Relaxed structures from a DFT study of a free-standing (111) film of 5 cation layers cut from polar orthorhombic (Pca21) ZrO2; polar axis c, with 2 × (F⁻ added on the positive face and O replaced by F on the negative face) per 46 Å² cell

They can include metastable forms, forms that only their symmetry keeps from distorting, and reference structures, such as a clean host or a free molecule. Many lattices were held, and may come from another functional. Learned potentials proposed many of the starting structures, and made any amorphous part.

A film (4 F, 38 O and 20 Zr atoms), relaxed in r2SCAN+rVV10:
62
Lattice="7.1749 0 0 3.5716 6.3778 0 0 0 28.2" pbc="T T F"
F 8.058 3.188 6.991
F 5.633 4.962 7.202
O 9.05 5.684 7.477
O 3.862 2.743 7.563
O 7.513 0.716 7.858
Zr 3.655 4.811 8.074
Zr 5.465 1.35 8.299
Zr 1.998 1.833 8.289
Zr 7.422 4.722 8.399
O 3.483 0.42 8.675
O 6.273 3.077 9.06
O 9.2 3.745 9.156
O 4.419 5.173 9.833
O 5.64 0.562 10.129
O 1.699 1.391 10.276
O 7.389 4.882 10.49
O 3.905 2.626 10.721
Zr 3.583 0.586 11.073
Zr 5.528 3.779 11.107
Zr 7.343 0.322 11.34
Zr 8.96 3.447 11.314
O 7.054 2.408 11.719
O 2.822 4.992 12.058
O 5.6 5.748 12.057
O 4.634 0.729 12.749
O 2.289 2.152 12.8
O 5.219 3.377 13.166
O 7.806 4.356 13.292
O 7.382 0.418 13.492
Zr 7.125 2.51 13.957
Zr 9.103 5.716 14.036
Zr 3.712 2.181 14.241
Zr 5.306 5.354 14.162
O 3.457 4.274 14.709
O 3.042 0.33 14.902
O 5.62 1.317 15.034
O 8.56 2.533 15.389
O 6.212 3.964 15.448
O 8.811 5.323 16.143
O 4.418 6.078 16.141
O 3.784 2.285 16.482
Zr 1.878 1.248 16.886
Zr 3.496 4.372 16.859
Zr 5.312 0.916 17.091
Zr 7.255 4.111 17.128
O 6.937 2.068 17.473
O 7.022 6.191 17.71
O 1.964 3.305 17.922
O 5.2 4.132 18.07
O 9.994 5.901 18.365
O 1.64 0.952 19.044
O 4.568 1.618 19.14
O 7.356 4.276 19.526
Zr 6.989 6.353 19.802
Zr 1.666 2.864 19.91
Zr 5.373 3.346 19.901
Zr 3.581 6.263 20.125
O 3.327 3.98 20.341
O 6.977 1.953 20.636
O 5.361 5.39 20.723
F 8.779 6.111 20.998
F 2.781 1.508 21.209
